Relaxed structures: Fm-3m Au(111) on P-62m Pd2Si(11-21)

15 cells of Au(111) on 2 of Pd2Si(11-21), with [1-32] along [1-213]; the film is strained by +1.7% and −4.6% in the plane and +1.9% along its normal. The learned potential PET-MAD placed the film on the substrate, for up to three pairs of terminations. DFT then relaxed up to 6 Å on each side of the interface, with the rest of the substrate held and the rest of the film rigid, and the same atoms of each slab alone.

The interface (Au75Pd60Si30), relaxed in r2SCAN+rVV10:
165
Lattice="7.3482 0 0 2.3706 14.504 0 0 0 35.84" pbc="T T F"
Pd 3.293 4.772 6.816
Si 1.781 6.554 6.835
Pd 4.479 12.024 6.816
Si 2.966 13.806 6.835
Pd 0.491 1.673 7.255
Pd 5.068 2.697 7.313
Pd 6.81 7.051 7.254
Pd 1.676 8.925 7.255
Pd 6.253 9.949 7.313
Pd 7.995 14.303 7.254
Si 2.594 2.686 7.748
Si 3.779 9.938 7.748
Pd 2.8 0.049 7.818
Pd 8.032 4.501 7.818
Si 5.468 5.139 7.752
Pd 3.986 7.301 7.818
Pd 9.217 11.753 7.818
Si 6.653 12.391 7.752
Si 6.159 1.412 9.01
Si 7.345 8.664 9.01
Pd 1.56 6.815 9.232
Pd 2.745 14.067 9.232
Pd 3.362 4.684 9.6
Pd 4.548 11.936 9.6
Pd 3.813 1.872 9.677
Pd 6.072 3.798 9.679
Pd 4.999 9.124 9.677
Pd 7.258 11.05 9.679
Pd 1.058 2.214 9.995
Pd 6.182 6.566 9.993
Pd 2.243 9.466 9.995
Pd 7.368 13.818 9.993
Si 0.815 4.803 10.301
Si 3.668 7.224 10.3
Si 2 12.054 10.301
Si 4.853 14.476 10.3
Pd 6.097 1.472 11.486
Si 4.502 3.35 11.457
Pd 7.282 8.724 11.486
Si 5.687 10.602 11.457
Pd 2.167 3.806 12.011
Pd 4.428 5.727 12.011
Pd 1.725 6.617 11.958
Pd 3.353 11.058 12.011
Pd 5.613 12.979 12.011
Pd 2.911 13.868 11.958
Pd 3.417 1.266 12.43
Pd 4.614 8.525 12.422
Pd 6.725 4.051 12.452
Si 6.54 6.722 12.532
Pd 7.915 11.319 12.456
Si 0.841 1.896 12.578
Si 2.028 9.148 12.564
Si 7.732 13.972 12.554
Si 2.798 5.314 13.84
Si 3.989 12.573 13.834
Pd 4.366 3.471 13.932
Pd 5.565 10.729 13.938
Pd 1.532 0.443 14.338
Pd 6.219 1.395 14.34
Pd 7.82 5.832 14.322
Pd 2.741 7.695 14.322
Pd 7.458 8.679 14.312
Pd 9.014 13.073 14.359
Pd 5.06 6.117 14.682
Pd 6.255 13.39 14.67
Pd 1.609 3.272 14.78
Pd 2.803 10.52 14.756
Si 4.921 8.643 14.942
Si 3.715 1.397 14.974
Si 6.483 3.86 15.006
Si 7.682 11.111 15.053
Si 1.215 7.331 16.223
Si 7.349 0.086 16.253
Pd 2.834 5.458 16.313
Pd 4.051 12.709 16.299
Pd 4.396 3.151 16.735
Pd 6.234 7.641 16.707
Pd 4.977 0.343 16.765
Pd 7.087 2.407 16.829
Pd 8.367 9.619 16.845
Pd 5.637 10.385 16.751
Pd 2.229 1.085 16.888
Pd 7.494 5.174 16.919
Pd 3.47 8.2 16.896
Pd 8.726 12.379 16.979
Si 5.115 5.519 17.1
Si 6.335 12.707 17.101
Si 3.249 10.578 17.221
Si 1.951 3.437 17.308
Au 2.748 14.149 18.805
Au 3.94 6.313 19.126
Au 4.816 12.201 19.083
Au 5.606 1.488 19.207
Au 6.07 4.328 19.163
Au 1.781 8.176 19.241
Au 7.006 10.143 19.244
Au 4.431 9.22 19.272
Au 3.019 0.492 19.413
Au 0.878 2.413 19.39
Au 3.486 3.357 19.362
Au 1.372 5.329 19.355
Au 6.551 7.264 19.384
Au 2.243 11.118 19.378
Au 7.486 13.098 19.363
Au 3.337 12.498 21.627
Au 1.426 0.838 21.731
Au 6.644 2.802 21.705
Au 4.535 4.757 21.678
Au 7.133 5.695 21.728
Au 2.404 6.679 21.687
Au 4.986 7.648 21.723
Au 7.604 8.622 21.721
Au 2.869 9.571 21.728
Au 5.454 10.562 21.651
Au 8.074 11.508 21.737
Au 5.939 13.414 21.742
Au 8.569 14.402 21.66
Au 4.072 1.819 21.765
Au 1.93 3.763 21.767
Au 4.595 0.261 24.121
Au 7.202 1.228 24.121
Au 2.462 2.195 24.121
Au 5.069 3.162 24.121
Au 7.677 4.129 24.121
Au 2.936 5.096 24.121
Au 5.543 6.063 24.121
Au 8.151 7.03 24.121
Au 3.41 7.996 24.121
Au 6.017 8.963 24.121
Au 8.625 9.93 24.121
Au 3.884 10.897 24.121
Au 6.492 11.864 24.121
Au 9.099 12.831 24.121
Au 4.358 13.798 24.121
Au 3.008 0.585 26.542
Au 5.616 1.552 26.542
Au 0.875 2.519 26.542
Au 3.482 3.486 26.542
Au 6.09 4.453 26.542
Au 1.349 5.42 26.542
Au 3.957 6.387 26.542
Au 6.564 7.354 26.542
Au 1.823 8.321 26.542
Au 4.431 9.288 26.542
Au 7.038 10.255 26.542
Au 2.297 11.222 26.542
Au 4.905 12.188 26.542
Au 7.512 13.155 26.542
Au 2.771 14.122 26.542
Au 1.421 0.921 29.029
Au 4.028 1.888 29.029
Au 6.636 2.855 29.029
Au 1.895 3.822 29.029
Au 4.502 4.789 29.029
Au 7.11 5.756 29.029
Au 2.369 6.723 29.029
Au 4.976 7.69 29.029
Au 7.584 8.657 29.029
Au 2.843 9.624 29.029
Au 5.45 10.591 29.029
Au 8.058 11.558 29.029
Au 3.317 12.524 29.029
Au 5.925 13.491 29.029
Au 8.532 14.458 29.029

The strained slab of Fm-3m Au(111) alone (Au75), relaxed in r2SCAN+rVV10:
75
Lattice="7.3482 0 0 2.3706 14.504 0 0 0 23.04" pbc="T T F"
Au 3.063 0.495 6.62
Au 5.67 1.462 6.615
Au 0.929 2.429 6.614
Au 3.535 3.397 6.615
Au 6.142 4.362 6.614
Au 1.402 5.329 6.614
Au 4.009 6.298 6.614
Au 6.617 7.26 6.614
Au 1.875 8.231 6.613
Au 4.485 9.196 6.616
Au 7.091 10.167 6.615
Au 2.352 11.131 6.614
Au 4.959 12.098 6.615
Au 7.567 13.065 6.616
Au 2.827 14.032 6.614
Au 1.438 0.871 9.097
Au 4.046 1.838 9.098
Au 6.654 2.803 9.099
Au 1.913 3.771 9.098
Au 4.521 4.739 9.097
Au 7.129 5.705 9.098
Au 2.388 6.671 9.098
Au 4.995 7.639 9.098
Au 7.603 8.605 9.096
Au 2.862 9.573 9.099
Au 5.47 10.539 9.099
Au 8.076 11.507 9.098
Au 3.337 12.474 9.098
Au 5.944 13.443 9.097
Au 8.551 14.406 9.098
Au 4.569 0.254 11.52
Au 7.177 1.221 11.52
Au 2.436 2.188 11.52
Au 5.043 3.155 11.52
Au 7.651 4.122 11.52
Au 2.91 5.089 11.52
Au 5.517 6.056 11.52
Au 8.125 7.023 11.52
Au 3.384 7.99 11.52
Au 5.992 8.957 11.52
Au 8.599 9.924 11.52
Au 3.858 10.891 11.52
Au 6.466 11.858 11.52
Au 9.073 12.825 11.52
Au 4.332 13.791 11.52
Au 2.982 0.579 13.941
Au 5.59 1.546 13.941
Au 0.849 2.512 13.941
Au 3.457 3.479 13.941
Au 6.064 4.446 13.941
Au 1.323 5.413 13.941
Au 3.931 6.38 13.941
Au 6.538 7.347 13.941
Au 1.797 8.314 13.941
Au 4.405 9.281 13.941
Au 7.012 10.248 13.941
Au 2.271 11.215 13.941
Au 4.879 12.182 13.941
Au 7.486 13.149 13.941
Au 2.745 14.116 13.941
Au 1.395 0.915 16.427
Au 4.002 1.881 16.427
Au 6.61 2.848 16.427
Au 1.869 3.815 16.427
Au 4.476 4.782 16.427
Au 7.084 5.749 16.427
Au 2.343 6.716 16.427
Au 4.95 7.683 16.427
Au 7.558 8.65 16.427
Au 2.817 9.617 16.427
Au 5.425 10.584 16.427
Au 8.032 11.551 16.427
Au 3.291 12.518 16.427
Au 5.899 13.485 16.427
Au 8.506 14.452 16.427
